Relaxed structures: Pm-3m FeNi3(100) on Fm-3m LuS(100)

5 cells of FeNi3(100) on 4 of LuS(100), with [02-1] along [011]; the film is strained by −3.6% and −3.6% in the plane and +4.0% along its normal. The learned potential PET-MAD placed the film on the substrate, for up to three pairs of terminations. DFT then relaxed up to 6 Å on each side of the interface, with the rest of the substrate held and the rest of the film rigid, and the same atoms of each slab alone.

The interface (20 Fe, 20 Lu, 60 Ni and 20 S atoms), relaxed in r2SCAN+rVV10:
120
Lattice="7.5511 0 0 0 7.5511 0 0 0 40.32" pbc="T T F"
S 1.89 1.886 6.942
S 5.666 1.886 6.942
S 1.89 5.662 6.942
S 5.666 5.662 6.942
Lu 0.002 3.773 7.262
Lu 3.778 3.773 7.262
Lu 0.002 7.548 7.262
Lu 3.778 7.548 7.262
S 0 0.001 9.826
S 3.776 0.001 9.826
Lu 1.888 1.888 9.765
Lu 5.664 1.888 9.765
S 0 3.777 9.826
S 3.776 3.777 9.826
Lu 1.888 5.663 9.765
Lu 5.664 5.663 9.765
Lu 0 0 12.461
Lu 3.776 0 12.461
S 1.888 1.888 12.461
S 5.663 1.888 12.461
Lu 0 3.776 12.461
Lu 3.776 3.776 12.461
S 1.888 5.663 12.461
S 5.663 5.663 12.461
Lu 1.886 1.888 15.08
Lu 5.663 1.887 15.08
Lu 1.885 5.662 15.08
Lu 5.662 5.661 15.08
S 3.774 3.774 15.209
S 7.55 3.774 15.221
S 3.774 7.55 15.221
S 7.549 7.55 15.209
S 1.888 1.882 17.719
S 5.659 1.881 17.719
S 1.886 5.664 17.72
S 5.656 5.66 17.72
Lu 3.771 3.772 18.326
Lu 7.547 7.547 18.326
Lu 7.549 3.771 18.42
Lu 3.773 7.547 18.4
Ni 5.306 0.729 20.602
Ni 3.035 1.515 20.603
Ni 0.727 2.214 20.605
Ni 6.005 3.037 20.606
Ni 1.55 4.487 20.608
Ni 6.829 5.31 20.608
Ni 4.521 6.01 20.599
Ni 2.249 6.795 20.6
Ni 3.777 3.762 20.762
Ni 0.002 7.537 20.762
Ni 1.529 0.732 22.438
Fe 6.794 1.524 22.411
Ni 4.523 2.236 22.439
Fe 2.24 3.002 22.412
Ni 0.002 3.762 22.385
Fe 5.315 4.522 22.412
Ni 3.033 5.289 22.438
Fe 0.762 6 22.412
Ni 6.027 6.792 22.439
Fe 3.778 7.537 22.353
Ni 5.283 0.743 24.241
Ni 3.021 1.492 24.241
Ni 0.754 2.252 24.235
Ni 6.043 3.011 24.235
Ni 3.778 3.762 24.234
Ni 1.513 4.513 24.235
Ni 6.802 5.272 24.235
Ni 4.535 6.032 24.241
Ni 2.272 6.781 24.241
Ni 0.002 7.538 24.234
Ni 1.513 0.741 26.052
Fe 6.798 1.497 26.052
Ni 4.533 2.252 26.052
Fe 2.268 3.007 26.052
Ni 0.002 3.762 26.052
Fe 5.288 4.517 26.052
Ni 3.023 5.272 26.052
Fe 0.757 6.027 26.052
Ni 6.043 6.782 26.052
Fe 3.778 7.537 26.052
Ni 5.288 0.741 27.875
Ni 3.023 1.497 27.875
Ni 0.757 2.252 27.875
Ni 6.043 3.007 27.875
Ni 3.778 3.762 27.875
Ni 1.513 4.517 27.875
Ni 6.798 5.272 27.875
Ni 4.533 6.027 27.875
Ni 2.268 6.782 27.875
Ni 0.002 7.537 27.875
Ni 1.513 0.741 29.697
Fe 6.798 1.497 29.697
Ni 4.533 2.252 29.697
Fe 2.268 3.007 29.697
Ni 0.002 3.762 29.697
Fe 5.288 4.517 29.697
Ni 3.023 5.272 29.697
Fe 0.757 6.027 29.697
Ni 6.043 6.782 29.697
Fe 3.778 7.537 29.697
Ni 5.288 0.741 31.52
Ni 3.023 1.497 31.52
Ni 0.757 2.252 31.52
Ni 6.043 3.007 31.52
Ni 3.778 3.762 31.52
Ni 1.513 4.517 31.52
Ni 6.798 5.272 31.52
Ni 4.533 6.027 31.52
Ni 2.268 6.782 31.52
Ni 0.002 7.537 31.52
Ni 1.513 0.741 33.343
Fe 6.798 1.497 33.343
Ni 4.533 2.252 33.343
Fe 2.268 3.007 33.343
Ni 0.002 3.762 33.343
Fe 5.288 4.517 33.343
Ni 3.023 5.272 33.343
Fe 0.757 6.027 33.343
Ni 6.043 6.782 33.343
Fe 3.778 7.537 33.343

The strained slab of Pm-3m FeNi3(100) alone (20 Fe and 60 Ni atoms), relaxed in r2SCAN+rVV10:
80
Lattice="7.5511 0 0 0 7.5511 0 0 0 25.92" pbc="T T F"
Ni 5.287 0.741 6.657
Ni 3.022 1.496 6.657
Ni 0.757 2.251 6.657
Ni 6.043 3.006 6.657
Ni 3.777 3.761 6.657
Ni 1.512 4.516 6.657
Ni 6.798 5.271 6.657
Ni 4.532 6.027 6.657
Ni 2.267 6.782 6.657
Ni 0.002 7.537 6.657
Ni 1.512 0.741 8.437
Fe 6.798 1.496 8.38
Ni 4.532 2.251 8.437
Fe 2.267 3.006 8.38
Ni 0.002 3.761 8.437
Fe 5.287 4.516 8.38
Ni 3.022 5.272 8.437
Fe 0.757 6.027 8.38
Ni 6.043 6.782 8.437
Fe 3.777 7.537 8.38
Ni 5.287 0.741 10.235
Ni 3.022 1.496 10.235
Ni 0.757 2.251 10.235
Ni 6.043 3.006 10.235
Ni 3.777 3.761 10.235
Ni 1.512 4.516 10.235
Ni 6.798 5.272 10.235
Ni 4.532 6.027 10.235
Ni 2.267 6.782 10.235
Ni 0.002 7.537 10.235
Ni 1.512 0.741 12.049
Fe 6.798 1.496 12.049
Ni 4.532 2.251 12.049
Fe 2.267 3.006 12.049
Ni 0.002 3.762 12.049
Fe 5.288 4.517 12.049
Ni 3.022 5.272 12.049
Fe 0.757 6.027 12.049
Ni 6.043 6.782 12.049
Fe 3.777 7.537 12.049
Ni 5.288 0.741 13.871
Ni 3.022 1.496 13.871
Ni 0.757 2.251 13.871
Ni 6.043 3.006 13.871
Ni 3.777 3.762 13.871
Ni 1.512 4.517 13.871
Ni 6.798 5.272 13.871
Ni 4.532 6.027 13.871
Ni 2.267 6.782 13.871
Ni 0.002 7.537 13.871
Ni 1.512 0.741 15.694
Fe 6.798 1.496 15.694
Ni 4.532 2.251 15.694
Fe 2.267 3.006 15.694
Ni 0.002 3.762 15.694
Fe 5.288 4.517 15.694
Ni 3.022 5.272 15.694
Fe 0.757 6.027 15.694
Ni 6.043 6.782 15.694
Fe 3.777 7.537 15.694
Ni 5.288 0.741 17.516
Ni 3.022 1.496 17.516
Ni 0.757 2.251 17.516
Ni 6.043 3.006 17.516
Ni 3.777 3.762 17.516
Ni 1.512 4.517 17.516
Ni 6.798 5.272 17.516
Ni 4.532 6.027 17.516
Ni 2.267 6.782 17.516
Ni 0.002 7.537 17.516
Ni 1.512 0.741 19.339
Fe 6.798 1.496 19.339
Ni 4.532 2.251 19.339
Fe 2.267 3.006 19.339
Ni 0.002 3.762 19.339
Fe 5.288 4.517 19.339
Ni 3.022 5.272 19.339
Fe 0.757 6.027 19.339
Ni 6.043 6.782 19.339
Fe 3.777 7.537 19.339

The interface (20 Fe, 20 Lu, 60 Ni and 20 S atoms), relaxed in r2SCAN+rVV10:
120
Lattice="7.5511 0 0 0 7.5511 0 0 0 40.32" pbc="T T F"
S 1.89 1.886 6.916
S 5.666 1.886 6.916
S 1.89 5.662 6.916
S 5.666 5.662 6.916
Lu 0.002 3.773 7.236
Lu 3.778 3.773 7.236
Lu 0.002 7.548 7.236
Lu 3.778 7.548 7.236
Lu 1.888 1.888 9.739
Lu 5.664 1.888 9.739
Lu 1.888 5.663 9.739
Lu 5.664 5.663 9.739
S 0 0.001 9.8
S 3.776 0.001 9.8
S 0 3.777 9.8
S 3.776 3.777 9.8
Lu 0 0 12.435
Lu 3.776 0 12.435
S 1.888 1.888 12.435
S 5.663 1.888 12.435
Lu 0 3.776 12.435
Lu 3.776 3.776 12.435
S 1.888 5.663 12.435
S 5.663 5.663 12.435
Lu 1.892 1.887 15.041
Lu 5.668 1.891 15.042
Lu 1.889 5.661 15.042
Lu 5.662 5.667 15.042
S 0.003 0 15.173
S 3.778 0.002 15.191
S 0.002 3.778 15.191
S 3.778 3.776 15.181
S 1.912 1.878 17.662
S 5.683 1.912 17.663
S 1.884 5.645 17.664
S 5.644 5.677 17.666
Lu 3.779 0.005 18.236
Lu 0.011 3.783 18.236
Lu 3.783 3.774 18.229
Lu 7.55 7.55 18.301
Fe 2.994 1.603 20.597
Fe 6.013 2.964 20.595
Fe 1.633 4.633 20.583
Fe 4.661 5.983 20.581
Ni 5.275 0.711 20.686
Ni 0.742 2.354 20.686
Ni 6.91 5.245 20.689
Ni 2.384 6.879 20.69
Fe 0.057 0.022 20.788
Ni 3.822 3.795 20.767
Ni 3.829 0.02 22.489
Ni 1.575 0.801 22.498
Ni 6.824 1.543 22.496
Ni 4.568 2.272 22.484
Ni 2.301 3.057 22.484
Ni 0.052 3.797 22.489
Ni 5.351 4.538 22.482
Ni 3.087 5.322 22.482
Ni 0.833 6.05 22.497
Ni 6.082 6.792 22.495
Fe 0.052 0.021 24.294
Ni 5.338 0.774 24.312
Fe 3.074 1.533 24.304
Ni 0.805 2.288 24.312
Fe 6.092 3.043 24.304
Ni 3.828 3.797 24.307
Fe 1.564 4.551 24.304
Ni 6.851 5.306 24.312
Fe 4.582 6.061 24.304
Ni 2.319 6.82 24.312
Ni 3.828 0.021 26.128
Ni 1.563 0.777 26.128
Ni 6.849 1.532 26.128
Ni 4.583 2.287 26.128
Ni 2.318 3.042 26.128
Ni 0.053 3.797 26.128
Ni 5.338 4.552 26.128
Ni 3.073 5.307 26.128
Ni 0.808 6.062 26.128
Ni 6.093 6.818 26.128
Fe 0.053 0.021 27.95
Ni 5.338 0.777 27.95
Fe 3.073 1.532 27.95
Ni 0.808 2.287 27.95
Fe 6.093 3.042 27.95
Ni 3.828 3.797 27.95
Fe 1.563 4.552 27.95
Ni 6.849 5.307 27.95
Fe 4.583 6.062 27.95
Ni 2.318 6.818 27.95
Ni 3.828 0.021 29.773
Ni 1.563 0.777 29.773
Ni 6.849 1.532 29.773
Ni 4.583 2.287 29.773
Ni 2.318 3.042 29.773
Ni 0.053 3.797 29.773
Ni 5.338 4.552 29.773
Ni 3.073 5.307 29.773
Ni 0.808 6.062 29.773
Ni 6.093 6.818 29.773
Fe 0.053 0.021 31.595
Ni 5.338 0.777 31.595
Fe 3.073 1.532 31.595
Ni 0.808 2.287 31.595
Fe 6.093 3.042 31.595
Ni 3.828 3.797 31.595
Fe 1.563 4.552 31.595
Ni 6.849 5.307 31.595
Fe 4.583 6.062 31.595
Ni 2.318 6.818 31.595
Ni 3.828 0.021 33.418
Ni 1.563 0.777 33.418
Ni 6.849 1.532 33.418
Ni 4.583 2.287 33.418
Ni 2.318 3.042 33.418
Ni 0.053 3.797 33.418
Ni 5.338 4.552 33.418
Ni 3.073 5.307 33.418
Ni 0.808 6.062 33.418
Ni 6.093 6.818 33.418

The strained slab of Pm-3m FeNi3(100) alone (20 Fe and 60 Ni atoms), relaxed in r2SCAN+rVV10:
80
Lattice="7.5511 0 0 0 7.5511 0 0 0 25.92" pbc="T T F"
Fe 0.055 0.024 6.539
Fe 3.075 1.534 6.539
Fe 6.096 3.044 6.539
Fe 1.565 4.554 6.539
Fe 4.586 6.065 6.539
Ni 5.341 0.779 6.683
Ni 0.81 2.289 6.683
Ni 3.831 3.799 6.683
Ni 6.851 5.309 6.683
Ni 2.32 6.82 6.683
Ni 3.831 0.024 8.417
Ni 1.565 0.779 8.417
Ni 6.851 1.534 8.417
Ni 4.586 2.289 8.417
Ni 2.32 3.044 8.417
Ni 0.055 3.799 8.417
Ni 5.341 4.554 8.417
Ni 3.075 5.309 8.417
Ni 0.81 6.065 8.417
Ni 6.096 6.82 8.417
Fe 0.055 0.024 10.224
Ni 5.341 0.779 10.242
Fe 3.075 1.534 10.224
Ni 0.81 2.289 10.242
Fe 6.096 3.044 10.224
Ni 3.831 3.799 10.242
Fe 1.565 4.554 10.224
Ni 6.851 5.309 10.242
Fe 4.586 6.065 10.224
Ni 2.32 6.82 10.242
Ni 3.831 0.024 12.049
Ni 1.565 0.779 12.049
Ni 6.851 1.534 12.049
Ni 4.586 2.289 12.049
Ni 2.32 3.044 12.049
Ni 0.055 3.799 12.049
Ni 5.341 4.554 12.049
Ni 3.075 5.309 12.049
Ni 0.81 6.065 12.049
Ni 6.096 6.82 12.049
Fe 0.055 0.024 13.871
Ni 5.341 0.779 13.871
Fe 3.075 1.534 13.871
Ni 0.81 2.289 13.871
Fe 6.096 3.044 13.871
Ni 3.831 3.799 13.871
Fe 1.565 4.554 13.871
Ni 6.851 5.309 13.871
Fe 4.586 6.065 13.871
Ni 2.32 6.82 13.871
Ni 3.831 0.024 15.694
Ni 1.565 0.779 15.694
Ni 6.851 1.534 15.694
Ni 4.586 2.289 15.694
Ni 2.32 3.044 15.694
Ni 0.055 3.799 15.694
Ni 5.341 4.554 15.694
Ni 3.075 5.309 15.694
Ni 0.81 6.065 15.694
Ni 6.096 6.82 15.694
Fe 0.055 0.024 17.516
Ni 5.341 0.779 17.516
Fe 3.075 1.534 17.516
Ni 0.81 2.289 17.516
Fe 6.096 3.044 17.516
Ni 3.831 3.799 17.516
Fe 1.565 4.554 17.516
Ni 6.851 5.309 17.516
Fe 4.586 6.065 17.516
Ni 2.32 6.82 17.516
Ni 3.831 0.024 19.339
Ni 1.565 0.779 19.339
Ni 6.851 1.534 19.339
Ni 4.586 2.289 19.339
Ni 2.32 3.044 19.339
Ni 0.055 3.799 19.339
Ni 5.341 4.554 19.339
Ni 3.075 5.309 19.339
Ni 0.81 6.065 19.339
Ni 6.096 6.82 19.339
